Relaxed structures: In3AsSSe2

In In3AsSSe2, one As atom in 4 was replaced by Si, Ge or Sb. All runs used one cell of 28 atoms, in which the atoms and the lattice relaxed.

In3AsSSe2 (Pmn21), relaxed in r2SCAN:
{"group": "Pmn2_1", "cell": {"a": 4.144, "b": 16.662, "c": 5.939}, "sites": [["As", "2a", 0, 0.9325, 0.7708], ["In", "2a", 0, 0.0661, 0.0054], ["In", "2a", 0, 0.566, 0.0366], ["In", "2a", 0, 0.8026, 0.027], ["S", "2a", 0, 0.1931, 0.7793], ["Se", "2a", 0, 0.4289, 0.8157], ["Se", "2a", 0, 0.6832, 0.7667]]}

Si substituting for As in In3AsSSe2 (Pmn21), 1 in 4, relaxed in r2SCAN:
28
Lattice="-4.072 -0.0078 -6.0339 4.072 -0.0078 -6.0339 0 -16.6361 -0.0221" pbc="T T T"
In 0 -15.579 -12.012
Se 0 -9.538 -11.011
S 0 -13.373 -10.764
Se 0 -5.331 -10.715
Si 0 -1.122 -10.667
In -1.968 -1.12 -9.033
In 1.968 -1.12 -9.033
Se -2.034 -7.142 -7.992
Se 2.034 -7.142 -7.992
As -2.068 -15.519 -7.661
As 2.068 -15.519 -7.661
Se -2.045 -11.363 -7.699
Se 2.045 -11.363 -7.699
S -2.043 -3.253 -7.696
S 2.043 -3.253 -7.696
In 0 -7.228 -6.305
In 0 -3.236 -6.194
In 0 -15.551 -6.075
Se 0 -9.507 -4.969
S 0 -13.429 -4.709
Se 0 -5.29 -4.672
As 0 -1.118 -4.602
In -2.042 -9.413 -3.289
In 2.042 -9.413 -3.289
In -2.049 -13.398 -3.193
In 2.049 -13.398 -3.193
In 0 -7.239 -0.278
In 0 -3.189 -0.093

Si substituting for As in In3AsSSe2 (Pmn21), 1 in 4, relaxed in PBEsol:
28
Lattice="-4.031 -0.0075 -5.9722 4.031 -0.0075 -5.9722 0 -16.4101 -0.0214" pbc="T T T"
In 0 -15.335 -11.841
Se 0 -9.484 -10.971
S 0 -13.114 -10.657
Se 0 -5.319 -10.561
Si 0 -1.12 -10.546
In -1.945 -1.134 -8.903
In 1.945 -1.134 -8.903
Se -2.014 -6.965 -7.985
Se 2.014 -6.965 -7.985
As -2.055 -15.3 -7.567
As 2.055 -15.3 -7.567
Se -2.026 -11.146 -7.576
Se 2.026 -11.146 -7.576
S -2.023 -3.287 -7.621
S 2.023 -3.287 -7.621
In 0 -7.159 -6.283
In 0 -3.231 -6.103
In 0 -15.313 -5.981
Se 0 -9.455 -4.993
S 0 -13.17 -4.668
Se 0 -5.28 -4.579
As 0 -1.111 -4.536
In -2.021 -9.254 -3.298
In 2.021 -9.254 -3.298
In -2.027 -13.175 -3.136
In 2.027 -13.175 -3.136
In 0 -7.169 -0.317
In 0 -3.191 -0.073

Ge substituting for As in In3AsSSe2 (Pmn21), 1 in 4, relaxed in r2SCAN:
28
Lattice="-4.0747 -0.0079 -6.0452 4.0747 -0.0079 -6.0452 0 -16.6523 -0.0222" pbc="T T T"
In 0 -15.559 -12.049
Se 0 -9.554 -11.029
S 0 -13.366 -10.782
Se 0 -5.355 -10.738
Ge 0 -1.124 -10.704
In -1.982 -1.117 -9.033
In 1.982 -1.117 -9.033
Se -2.035 -7.154 -8.005
Se 2.035 -7.154 -8.005
As -2.063 -15.524 -7.673
As 2.063 -15.524 -7.673
Se -2.049 -11.371 -7.717
Se 2.049 -11.371 -7.717
S -2.038 -3.261 -7.711
S 2.038 -3.261 -7.711
In 0 -7.236 -6.318
In 0 -3.242 -6.2
In 0 -15.564 -6.08
Se 0 -9.514 -4.977
S 0 -13.445 -4.71
Se 0 -5.299 -4.684
As 0 -1.12 -4.609
In -2.043 -9.422 -3.297
In 2.043 -9.422 -3.297
In -2.054 -13.406 -3.199
In 2.054 -13.406 -3.199
In 0 -7.26 -0.28
In 0 -3.226 -0.107

Ge substituting for As in In3AsSSe2 (Pmn21), 1 in 4, relaxed in PBEsol:
28
Lattice="-4.0338 -0.0075 -5.9836 4.0338 -0.0075 -5.9836 0 -16.4297 -0.0211" pbc="T T T"
In 0 -15.315 -11.879
Se 0 -9.502 -10.99
S 0 -13.106 -10.674
Se 0 -5.345 -10.584
Ge 0 -1.121 -10.587
In -1.958 -1.131 -8.901
In 1.958 -1.131 -8.901
Se -2.016 -6.979 -7.998
Se 2.016 -6.979 -7.998
As -2.048 -15.307 -7.578
As 2.048 -15.307 -7.578
Se -2.03 -11.155 -7.594
Se 2.03 -11.155 -7.594
S -2.016 -3.296 -7.637
S 2.016 -3.296 -7.637
In 0 -7.169 -6.296
In 0 -3.238 -6.109
In 0 -15.33 -5.984
Se 0 -9.463 -5.001
S 0 -13.189 -4.669
Se 0 -5.291 -4.591
As 0 -1.113 -4.542
In -2.022 -9.265 -3.306
In 2.022 -9.265 -3.306
In -2.031 -13.185 -3.141
In 2.031 -13.185 -3.141
In 0 -7.192 -0.32
In 0 -3.233 -0.09

Sb substituting for As in In3AsSSe2 (Pmn21), 1 in 4, relaxed in r2SCAN:
28
Lattice="-4.1702 -0.0076 -5.9909 4.1702 -0.0076 -5.9909 0 -16.7411 -0.0212" pbc="T T T"
Se 0 -9.615 -10.893
S 0 -13.41 -10.679
Se 0 -5.423 -10.633
Sb 0 -1.131 -10.628
Se -2.083 -7.22 -7.898
Se 2.083 -7.22 -7.898
S -2.069 -3.259 -7.652
S 2.069 -3.259 -7.652
As -2.071 -15.572 -7.616
As 2.071 -15.572 -7.616
Se -2.096 -11.437 -7.631
Se 2.096 -11.437 -7.631
In 0 -7.279 -6.241
In 0 -3.3 -6.128
In 0 -15.644 -6.014
Se 0 -9.552 -4.898
S 0 -13.536 -4.654
Se 0 -5.33 -4.63
As 0 -1.134 -4.584
In -2.09 -9.483 -3.251
In 2.09 -9.483 -3.251
In -2.1 -13.425 -3.183
In 2.1 -13.425 -3.183
In -2.017 -1.093 -2.936
In 2.017 -1.093 -2.936
In 0 -7.344 -0.267
In 0 -3.433 -0.212
In 0 -15.465 -0.094

Sb substituting for As in In3AsSSe2 (Pmn21), 1 in 4, relaxed in PBEsol:
28
Lattice="-4.136 -0.008 -5.9194 4.136 -0.008 -5.9194 0 -16.5248 -0.0223" pbc="T T T"
Se 0 -9.565 -10.838
S 0 -13.152 -10.559
Se 0 -5.415 -10.457
Sb 0 -1.121 -10.491
In -2.133 -1.117 -8.782
In 2.133 -1.117 -8.782
Se -2.067 -7.052 -7.88
Se 2.067 -7.052 -7.88
S -2.05 -3.296 -7.565
S 2.05 -3.296 -7.565
As -2.051 -15.363 -7.511
As 2.051 -15.363 -7.511
Se -2.08 -11.229 -7.493
Se 2.08 -11.229 -7.493
In 0 -7.215 -6.213
In 0 -3.302 -6.03
In 0 -15.42 -5.903
Se 0 -9.506 -4.916
S 0 -13.286 -4.605
Se 0 -5.327 -4.527
As 0 -1.134 -4.511
In -2.072 -9.333 -3.257
In 2.072 -9.333 -3.257
In -2.085 -13.211 -3.122
In 2.085 -13.211 -3.122
In 0 -7.274 -0.309
In 0 -3.429 -0.183
In 0 -15.229 -0.061

Sb substituting for As in In3AsSSe2 (Pmn21), 1 in 4, relaxed in HSE06:
28
Lattice="-4.1751 -0.0088 -6.0298 4.1751 -0.0088 -6.0298 0 -16.8145 -0.0245" pbc="T T T"
Se 0 -9.628 -10.963
Se 0 -5.445 -10.75
S 0 -13.529 -10.722
Sb 0 -1.139 -10.676
Se -2.085 -7.288 -7.948
Se 2.085 -7.288 -7.948
As -2.074 -15.643 -7.651
As 2.074 -15.643 -7.651
Se -2.099 -11.493 -7.729
Se 2.099 -11.493 -7.729
S -2.073 -3.218 -7.67
S 2.073 -3.218 -7.67
In 0 -7.309 -6.303
In 0 -3.294 -6.162
In 0 -15.731 -6.05
Se 0 -9.56 -4.927
S 0 -13.65 -4.658
Se 0 -5.35 -4.708
As 0 -1.137 -4.598
In -2.092 -9.53 -3.292
In 2.092 -9.53 -3.292
In -2.102 -13.506 -3.201
In 2.102 -13.506 -3.201
In -2.019 -1.077 -2.949
In 2.019 -1.077 -2.949
In 0 -7.373 -0.288
In 0 -3.422 -0.206
In 0 -15.559 -0.088
